Relaxed surfaces of Cu4ZnPdSb (P4/nmm)

Miller indices refer to the conventional cell with roughly a = 4.0 Å, c = 12.3 Å. A slab's termination, or an adsorbate's site, needn't be the most stable one. Unless it was free, the lattice is the bulk crystal's, which may come from another functional.

A (001) slab (8 Cu, 2 Pd, 2 Sb and 2 Zn atoms), relaxed in RPBE:
14
Lattice="3.9431 0 0 0 3.9431 0 0 0 25.3673" pbc="T T F"
Sb 0 1.972 7.261
Pd 1.972 0 7.438
Cu 0 0 9.305
Cu 1.972 1.972 9.305
Zn 1.972 0 11.006
Cu 0 1.972 10.99
Cu 0 0 12.684
Cu 1.972 1.972 12.684
Cu 1.972 0 14.377
Zn 0 1.972 14.362
Cu 0 0 16.063
Cu 1.972 1.972 16.063
Pd 0 1.972 17.929
Sb 1.972 0 18.106

A (001) slab with S added as an adsorbate (32 Cu, 8 Pd, 1 S, 8 Sb and 8 Zn atoms), relaxed in RPBE with the first 32 atoms held:
57
Lattice="7.8862 0 0 0 7.8862 0 0 0 25.3673" pbc="T T F"
Sb 0 1.972 6.011
Sb 3.943 1.972 6.011
Sb 0 5.915 6.011
Sb 3.943 5.915 6.011
Pd 1.972 0 6.188
Pd 5.915 0 6.188
Pd 1.972 3.943 6.188
Pd 5.915 3.943 6.188
Cu 0 0 8.055
Cu 3.943 0 8.055
Cu 1.972 1.972 8.055
Cu 5.915 1.972 8.055
Cu 0 3.943 8.055
Cu 3.943 3.943 8.055
Cu 1.972 5.915 8.055
Cu 5.915 5.915 8.055
Cu 0 1.972 9.74
Cu 3.943 1.972 9.74
Cu 0 5.915 9.74
Cu 3.943 5.915 9.74
Zn 1.972 0 9.756
Zn 5.915 0 9.756
Zn 1.972 3.943 9.756
Zn 5.915 3.943 9.756
Cu 0 0 11.434
Cu 3.943 0 11.434
Cu 1.972 1.972 11.434
Cu 5.915 1.972 11.434
Cu 0 3.943 11.434
Cu 3.943 3.943 11.434
Cu 1.972 5.915 11.434
Cu 5.915 5.915 11.434
Cu 1.928 0 13.12
Cu 5.931 0 13.13
Zn 3.953 1.973 13.121
Zn 7.885 1.984 13.135
Cu 1.938 3.943 13.131
Cu 5.948 3.943 13.135
Zn 3.953 5.913 13.121
Zn 7.885 5.902 13.135
Cu 3.904 0 14.714
Cu 3.938 3.943 14.732
Cu 7.864 0 14.849
Cu 1.932 1.98 14.843
Cu 1.932 5.906 14.843
Cu 5.982 1.987 14.858
Cu 7.885 3.943 14.946
Cu 5.982 5.899 14.858
Pd 3.978 2.128 16.631
Pd 3.978 5.758 16.631
Sb 2.153 0 16.835
Sb 5.693 0 16.913
Pd 0.063 1.827 16.897
Sb 1.879 3.943 16.906
Pd 0.063 6.06 16.897
Sb 6.043 3.943 16.952
S 7.465 0 18.655

A (001) slab with S added as an adsorbate (32 Cu, 8 Pd, 1 S, 8 Sb and 8 Zn atoms), relaxed in RPBE with the first 32 atoms held:
57
Lattice="7.8862 0 0 0 7.8862 0 0 0 25.3673" pbc="T T F"
Sb 0 1.972 6.011
Sb 3.943 1.972 6.011
Sb 0 5.915 6.011
Sb 3.943 5.915 6.011
Pd 1.972 0 6.188
Pd 5.915 0 6.188
Pd 1.972 3.943 6.188
Pd 5.915 3.943 6.188
Cu 0 0 8.055
Cu 3.943 0 8.055
Cu 1.972 1.972 8.055
Cu 5.915 1.972 8.055
Cu 0 3.943 8.055
Cu 3.943 3.943 8.055
Cu 1.972 5.915 8.055
Cu 5.915 5.915 8.055
Cu 0 1.972 9.74
Cu 3.943 1.972 9.74
Cu 0 5.915 9.74
Cu 3.943 5.915 9.74
Zn 1.972 0 9.756
Zn 5.915 0 9.756
Zn 1.972 3.943 9.756
Zn 5.915 3.943 9.756
Cu 0 0 11.434
Cu 3.943 0 11.434
Cu 1.972 1.972 11.434
Cu 5.915 1.972 11.434
Cu 0 3.943 11.434
Cu 3.943 3.943 11.434
Cu 1.972 5.915 11.434
Cu 5.915 5.915 11.434
Cu 1.961 0.011 13.127
Cu 5.943 0.011 13.124
Zn 0.007 1.965 13.113
Cu 1.96 3.915 13.124
Cu 5.919 3.939 13.129
Zn 3.941 5.917 13.097
Zn 3.943 1.979 13.162
Zn 7.879 5.915 13.162
Cu 3.938 3.972 14.81
Cu 1.995 5.886 14.761
Cu 5.886 5.92 14.81
Cu 3.972 7.862 14.761
Cu 0.021 0.074 14.867
Cu 1.897 1.95 14.867
Cu 5.979 1.977 14.853
Cu 7.881 3.879 14.853
Pd 3.92 1.914 16.584
Pd 0.058 5.938 16.584
Pd 3.88 5.977 16.698
Sb 5.857 4.001 16.84
Pd 7.785 2.073 16.942
Sb 1.992 3.926 16.865
Sb 5.932 7.866 16.865
Sb 1.943 0.029 17.08
S 0.872 1.1 18.968

A (001) slab with S added as an adsorbate (32 Cu, 8 Pd, 1 S, 8 Sb and 8 Zn atoms), relaxed in RPBE with the first 32 atoms held:
57
Lattice="7.8862 0 0 0 7.8862 0 0 0 25.3673" pbc="T T F"
Sb 0 1.972 6.011
Sb 3.943 1.972 6.011
Sb 0 5.915 6.011
Sb 3.943 5.915 6.011
Pd 1.972 0 6.188
Pd 5.915 0 6.188
Pd 1.972 3.943 6.188
Pd 5.915 3.943 6.188
Cu 0 0 8.055
Cu 3.943 0 8.055
Cu 1.972 1.972 8.055
Cu 5.915 1.972 8.055
Cu 0 3.943 8.055
Cu 3.943 3.943 8.055
Cu 1.972 5.915 8.055
Cu 5.915 5.915 8.055
Cu 0 1.972 9.74
Cu 3.943 1.972 9.74
Cu 0 5.915 9.74
Cu 3.943 5.915 9.74
Zn 1.972 0 9.756
Zn 5.915 0 9.756
Zn 1.972 3.943 9.756
Zn 5.915 3.943 9.756
Cu 0 0 11.434
Cu 3.943 0 11.434
Cu 1.972 1.972 11.434
Cu 5.915 1.972 11.434
Cu 0 3.943 11.434
Cu 3.943 3.943 11.434
Cu 1.972 5.915 11.434
Cu 5.915 5.915 11.434
Cu 1.956 0 13.113
Cu 5.93 0 13.113
Zn 0 1.986 13.134
Zn 3.943 1.963 13.123
Cu 1.942 3.943 13.135
Cu 5.945 3.943 13.135
Zn 0 5.9 13.134
Zn 3.943 5.923 13.123
Cu 3.943 3.943 14.727
Cu 0 0 14.801
Cu 3.943 0 14.761
Cu 1.945 1.941 14.846
Cu 5.942 1.941 14.846
Cu 1.945 5.946 14.846
Cu 5.942 5.946 14.846
Cu 0 3.943 14.903
Pd 3.943 2.148 16.65
Pd 3.943 5.739 16.65
Pd 0 1.807 16.809
Pd 0 6.08 16.809
Sb 1.845 3.943 16.871
Sb 6.041 3.943 16.871
Sb 2.175 0 17.001
Sb 5.711 0 17.001
S 0 0 18.616

A (001) slab with S added as an adsorbate (32 Cu, 8 Pd, 1 S, 8 Sb and 8 Zn atoms), relaxed in RPBE with the first 32 atoms held:
57
Lattice="7.8862 0 0 0 7.8862 0 0 0 25.3673" pbc="T T F"
Sb 0 1.972 6.011
Sb 3.943 1.972 6.011
Sb 0 5.915 6.011
Sb 3.943 5.915 6.011
Pd 1.972 0 6.188
Pd 5.915 0 6.188
Pd 1.972 3.943 6.188
Pd 5.915 3.943 6.188
Cu 0 0 8.055
Cu 3.943 0 8.055
Cu 1.972 1.972 8.055
Cu 5.915 1.972 8.055
Cu 0 3.943 8.055
Cu 3.943 3.943 8.055
Cu 1.972 5.915 8.055
Cu 5.915 5.915 8.055
Cu 0 1.972 9.74
Cu 3.943 1.972 9.74
Cu 0 5.915 9.74
Cu 3.943 5.915 9.74
Zn 1.972 0 9.756
Zn 5.915 0 9.756
Zn 1.972 3.943 9.756
Zn 5.915 3.943 9.756
Cu 0 0 11.434
Cu 3.943 0 11.434
Cu 1.972 1.972 11.434
Cu 5.915 1.972 11.434
Cu 0 3.943 11.434
Cu 3.943 3.943 11.434
Cu 1.972 5.915 11.434
Cu 5.915 5.915 11.434
Cu 1.972 0 13.113
Cu 5.915 0 13.112
Zn 3.959 1.988 13.125
Zn 7.87 1.988 13.125
Cu 1.972 3.943 13.112
Zn 3.959 5.899 13.125
Zn 7.87 5.899 13.125
Cu 5.915 3.943 13.152
Cu 3.954 0 14.745
Cu 7.875 0 14.745
Cu 1.972 1.983 14.745
Cu 1.972 5.904 14.745
Cu 5.915 1.98 14.883
Cu 3.952 3.943 14.883
Cu 7.877 3.943 14.883
Cu 5.915 5.906 14.883
Pd 0.157 1.815 16.669
Pd 3.786 1.815 16.669
Pd 0.157 6.071 16.669
Pd 3.786 6.071 16.669
Sb 5.915 0 16.859
Sb 1.972 3.943 16.859
Sb 5.915 3.943 16.855
Sb 1.972 0 17.68
S 1.972 0 19.968
